Relaxed surfaces of Tl3PO4 (P63)

Miller indices refer to the conventional cell with roughly a = 8.3 Å, c = 5.1 Å. A slab's termination, or an adsorbate's site, needn't be the most stable one. Unless it was free, the lattice is the bulk crystal's, which may come from another functional.

A (10-10) slab (16 O, 4 P and 12 Tl atoms), relaxed in r2SCAN+rVV10:
32
Lattice="5.0785 0 0 0 8.2262 0 0 0 27.3521" pbc="T T F"
Tl 3.816 5.815 7.29
O 0.737 4.507 7.562
Tl 3.8 1.924 8.34
O 2.85 4.198 8.918
P 1.277 4.179 8.954
Tl 1.235 7.588 9.073
O 0.822 2.777 9.421
O 0.833 5.242 9.994
O 3.409 7.172 10.249
O 3.352 1.415 10.822
Tl 3.751 4.824 11.217
O 0.338 0.042 11.308
P 3.85 0.027 11.266
Tl 1.237 2.35 11.853
O 3.34 7.909 12.68
Tl 1.207 6.617 13.037
Tl 3.746 1.61 14.316
O 0.8 0.317 14.672
Tl 3.776 5.877 15.499
O 2.877 8.184 16.044
Tl 1.212 3.402 16.135
P 1.311 8.199 16.086
O 0.812 6.811 16.53
O 0.87 1.054 17.103
O 3.372 2.984 17.358
O 3.361 5.449 17.931
Tl 3.774 0.638 18.279
O 0.311 4.028 18.434
P 3.816 4.048 18.398
Tl 1.261 6.302 19.012
O 3.277 3.72 19.79
Tl 1.276 2.411 20.062

A (25-70) slab (72 O, 18 P and 54 Tl atoms), relaxed in r2SCAN+rVV10:
144
Lattice="5.0785 0 0 0 51.3727 0 0 0 27.2399" pbc="T T F"
Tl 1.277 42.226 7.424
O 0.748 47.48 7.437
Tl 3.787 44.794 7.489
Tl 3.824 48.814 7.543
Tl 1.274 20.583 8.243
O 0.747 25.836 8.241
Tl 3.785 23.154 8.311
Tl 3.831 27.179 8.367
O 3.282 41.455 8.504
O 0.87 45.264 8.675
P 1.288 46.754 8.668
O 2.861 46.816 8.659
O 3.288 19.823 9.316
O 0.865 23.632 9.5
P 1.284 25.122 9.48
O 2.858 25.181 9.475
O 0.308 42.168 9.712
P 3.812 42.185 9.737
O 3.371 43.673 9.742
Tl 3.816 1.253 9.783
Tl 3.735 5.314 9.766
Tl 1.23 49.958 9.799
O 0.722 4.073 9.862
O 0.818 47.438 9.978
O 0.309 20.531 10.534
P 3.813 20.546 10.555
O 3.371 22.034 10.567
Tl 1.233 28.338 10.614
Tl 3.819 31.047 10.645
O 0.81 25.819 10.781
O 0.736 33.88 10.833
Tl 3.758 35.138 10.817
O 3.389 49.251 10.837
O 2.863 3.277 10.92
Tl 1.26 40.127 10.87
Tl 1.215 44.204 10.948
P 1.294 3.296 11.046
O 3.345 41.504 11.044
O 0.785 1.841 11.09
Tl 3.737 46.729 11.068
Tl 1.253 18.486 11.695
O 3.381 27.618 11.654
Tl 3.839 9.219 11.843
Tl 1.214 22.567 11.768
Tl 1.223 6.554 11.883
Tl 3.727 13.251 11.863
O 3.345 19.856 11.857
Tl 3.74 25.095 11.877
O 0.817 31.582 11.938
O 2.882 33.044 11.855
O 3.347 0.118 12.02
O 0.694 11.983 11.965
P 1.312 33.043 11.973
O 0.326 50.027 12.129
P 3.838 50.031 12.097
O 0.964 4.005 12.391
O 3.504 5.822 12.747
O 3.361 29.853 12.849
O 0.33 28.373 12.94
P 3.842 28.389 12.915
O 2.848 11.211 13.013
Tl 1.23 36.223 13.024
O 0.787 41.45 13.044
Tl 3.8 38.768 13.097
Tl 3.764 42.855 13.109
O 0.767 9.778 13.233
P 1.282 11.23 13.156
Tl 1.252 0.689 13.303
Tl 3.756 3.291 13.27
Tl 1.219 47.95 13.318
O 0.97 33.671 13.356
O 3.324 49.348 13.378
Tl 3.791 17.093 13.936
O 0.784 19.808 13.862
Tl 3.758 21.206 13.921
O 3.509 35.485 13.883
O 3.306 8.005 14.006
Tl 1.217 14.492 13.97
P 3.822 6.553 14.084
Tl 1.225 26.3 14.131
Tl 1.261 30.387 14.143
O 0.309 6.572 14.226
O 3.326 27.705 14.196
Tl 3.769 32.932 14.216
P 1.303 40.767 14.325
O 2.869 40.783 14.3
O 0.822 39.303 14.391
O 0.965 11.961 14.493
O 3.503 13.778 14.849
P 1.299 19.124 15.142
O 2.865 19.129 15.111
O 0.807 17.664 15.22
O 3.233 5.8 15.275
P 3.851 36.113 15.267
O 3.357 37.573 15.302
Tl 1.188 4.532 15.377
Tl 1.299 8.564 15.397
Tl 3.763 11.229 15.357
O 0.342 36.111 15.385
Tl 1.201 44.061 15.362
O 0.806 49.299 15.383
Tl 3.753 46.588 15.472
Tl 3.792 50.67 15.544
O 0.842 41.537 15.586
O 3.324 15.941 16.15
P 3.834 14.486 16.194
Tl 1.198 22.426 16.172
O 0.805 27.651 16.196
O 0.324 14.506 16.32
Tl 3.755 24.952 16.292
O 0.849 19.904 16.403
Tl 3.799 29.029 16.369
Tl 1.219 34.017 16.423
O 3.275 35.276 16.406
O 3.349 43.336 16.458
Tl 1.279 38.109 16.595
Tl 3.772 40.817 16.626
O 0.831 47.122 16.673
P 1.274 48.609 16.685
O 2.849 48.625 16.706
O 3.357 21.717 17.262
O 3.261 13.71 17.378
Tl 3.769 19.198 17.44
Tl 1.195 12.469 17.474
Tl 1.276 16.53 17.457
O 0.831 25.482 17.498
P 1.273 26.97 17.503
O 2.847 26.988 17.528
O 3.405 45.524 17.74
O 0.319 43.974 17.765
P 3.824 44.033 17.76
O 0.749 49.332 17.924
O 0.322 22.34 18.58
P 3.827 22.401 18.572
O 3.41 23.892 18.564
O 0.743 27.701 18.736
Tl 1.292 41.977 18.873
Tl 1.246 46.001 18.929
O 3.286 43.319 18.999
Tl 3.813 48.572 18.997
Tl 1.285 20.342 19.697
O 3.287 21.675 19.803
Tl 1.247 24.362 19.751
Tl 3.816 26.929 19.816

A (12-30) slab (32 O, 8 P and 24 Tl atoms), relaxed in r2SCAN+rVV10:
64
Lattice="5.0785 0 0 0 21.7645 0 0 0 26.3214" pbc="T T F"
Tl 1.282 20.416 7.242
Tl 3.789 1.217 7.418
O 0.744 3.895 7.476
Tl 3.829 5.232 7.659
O 3.284 19.584 8.282
O 0.861 1.638 8.637
P 1.283 3.127 8.681
O 2.856 3.184 8.676
O 0.305 20.255 9.524
P 3.81 20.265 9.545
O 3.361 21.75 9.611
O 0.812 3.766 10.013
Tl 1.232 6.289 9.957
Tl 3.816 8.983 10.096
O 0.728 11.797 10.36
Tl 3.751 13.057 10.377
Tl 1.257 18.158 10.586
Tl 1.216 0.466 10.849
O 3.342 19.527 10.821
O 3.384 5.526 10.962
Tl 3.74 2.994 11.073
O 0.805 9.479 11.417
O 2.872 10.939 11.367
P 1.302 10.937 11.484
O 0.328 6.23 12.284
P 3.84 6.242 12.257
O 3.354 7.705 12.254
Tl 1.223 14.102 12.602
Tl 3.795 16.676 12.756
O 0.786 19.375 12.817
O 0.959 11.538 12.879
Tl 3.763 20.772 12.945
Tl 1.223 4.102 13.376
O 3.499 13.336 13.443
O 3.325 5.498 13.504
Tl 1.256 8.198 13.566
Tl 3.762 10.771 13.719
O 2.867 18.643 14.038
O 0.815 17.168 14.067
P 1.301 18.632 14.064
P 3.842 13.937 14.837
O 3.345 15.395 14.905
O 0.333 13.935 14.955
Tl 1.201 0.116 15.248
O 0.845 19.348 15.36
Tl 3.756 2.644 15.472
O 0.803 5.347 15.501
Tl 3.796 6.716 15.735
Tl 1.212 11.817 15.944
O 3.268 13.077 15.961
Tl 1.277 15.891 16.226
O 3.351 21.108 16.308
Tl 3.771 18.585 16.365
O 0.822 3.124 16.71
P 1.271 4.608 16.776
O 2.845 4.619 16.798
O 0.317 21.689 17.645
P 3.822 21.747 17.64
O 3.4 1.472 17.685
O 0.745 5.289 18.04
Tl 1.29 19.642 18.662
O 3.283 20.979 18.846
Tl 1.25 1.892 18.904
Tl 3.821 4.458 19.079

A (11-20) slab (24 O, 6 P and 18 Tl atoms), relaxed in r2SCAN+rVV10:
48
Lattice="5.0785 0 0 0 14.2482 0 0 0 27.2441" pbc="T T F"
Tl 1.281 12.52 7.248
Tl 3.787 0.764 7.916
O 3.285 11.514 8.117
O 0.742 3.397 8.494
Tl 3.821 4.674 8.905
O 0.87 0.95 9.176
P 1.287 2.402 9.517
O 2.86 2.465 9.519
O 0.31 11.932 9.458
P 3.815 11.938 9.486
O 3.369 13.383 9.838
Tl 1.255 9.676 10.123
O 3.352 10.968 10.598
O 0.821 2.757 10.954
Tl 1.214 13.628 11.134
Tl 1.226 5.243 11.371
Tl 3.736 1.811 11.841
Tl 3.783 7.784 11.984
O 3.39 4.319 12.223
O 0.802 10.479 12.537
Tl 3.76 11.807 12.917
O 0.828 8.061 13.307
P 3.849 4.754 13.637
P 1.31 9.495 13.607
O 2.877 9.507 13.589
O 0.338 4.741 13.655
O 3.367 6.188 13.937
Tl 1.221 2.441 14.327
O 3.341 3.77 14.707
O 0.851 9.929 15.021
Tl 1.244 6.464 15.26
Tl 1.197 12.437 15.403
Tl 3.766 9.005 15.874
Tl 3.754 0.621 16.11
O 3.36 11.492 16.29
O 0.813 3.28 16.646
Tl 3.795 4.572 17.121
O 0.829 0.865 17.406
O 0.321 11.783 17.725
P 3.826 11.847 17.727
P 1.276 2.31 17.758
O 2.85 2.316 17.786
O 3.409 13.298 18.068
Tl 1.282 9.574 18.339
O 3.281 10.851 18.75
O 0.746 2.734 19.127
Tl 1.248 13.485 19.328
Tl 3.821 1.729 19.996

A (21-30) slab (32 O, 8 P and 24 Tl atoms), relaxed in r2SCAN+rVV10:
64
Lattice="5.0785 0 0 0 21.7645 0 0 0 27.7039" pbc="T T F"
Tl 1.275 19.787 7.28
O 3.287 18.646 7.938
Tl 3.784 0.325 8.414
O 0.312 18.776 9.337
P 3.816 18.781 9.366
O 0.732 2.791 9.485
Tl 1.254 16.434 9.536
O 0.876 0.26 9.68
Tl 1.276 11.86 9.946
O 3.375 20.126 10.003
Tl 3.818 3.979 10.129
P 1.284 1.621 10.297
O 2.857 1.694 10.312
O 3.349 17.607 10.257
O 3.275 10.732 10.655
Tl 3.78 14.173 11.021
Tl 1.212 20.113 11.309
O 0.818 1.686 11.774
O 0.309 10.909 12.029
P 3.814 10.913 12.075
O 0.803 16.716 12.062
Tl 1.287 8.565 12.23
O 0.866 14.187 12.289
Tl 3.728 0.607 12.462
Tl 1.214 4.056 12.657
O 3.378 12.282 12.666
Tl 3.763 17.955 12.696
P 1.319 15.532 12.9
O 2.887 15.567 12.901
O 3.345 9.778 13.01
O 3.385 3.01 13.335
Tl 3.771 6.41 13.738
Tl 1.231 12.246 13.966
O 0.846 15.645 14.368
O 0.806 8.878 14.694
O 0.347 3.088 14.803
P 3.859 3.123 14.804
Tl 1.223 0.7 15.007
O 0.839 6.373 15.038
Tl 3.753 14.599 15.046
Tl 1.189 18.049 15.241
O 3.405 4.468 15.415
Tl 3.826 10.09 15.474
O 3.342 1.94 15.642
P 1.274 7.743 15.629
O 2.848 7.746 15.675
O 3.357 16.969 15.929
Tl 3.751 20.307 16.395
Tl 1.241 4.482 16.682
O 0.735 7.924 17.049
O 0.81 1.049 17.447
O 0.318 16.962 17.392
P 3.823 17.035 17.407
Tl 1.279 14.676 17.575
O 0.836 20.294 17.701
Tl 3.815 6.795 17.758
O 3.415 18.395 18.024
Tl 3.794 2.221 18.168
O 3.271 15.864 18.219
P 1.277 21.639 18.338
O 2.851 21.644 18.366
Tl 1.245 18.33 19.29
O 0.748 0.009 19.765
Tl 3.814 20.633 20.424
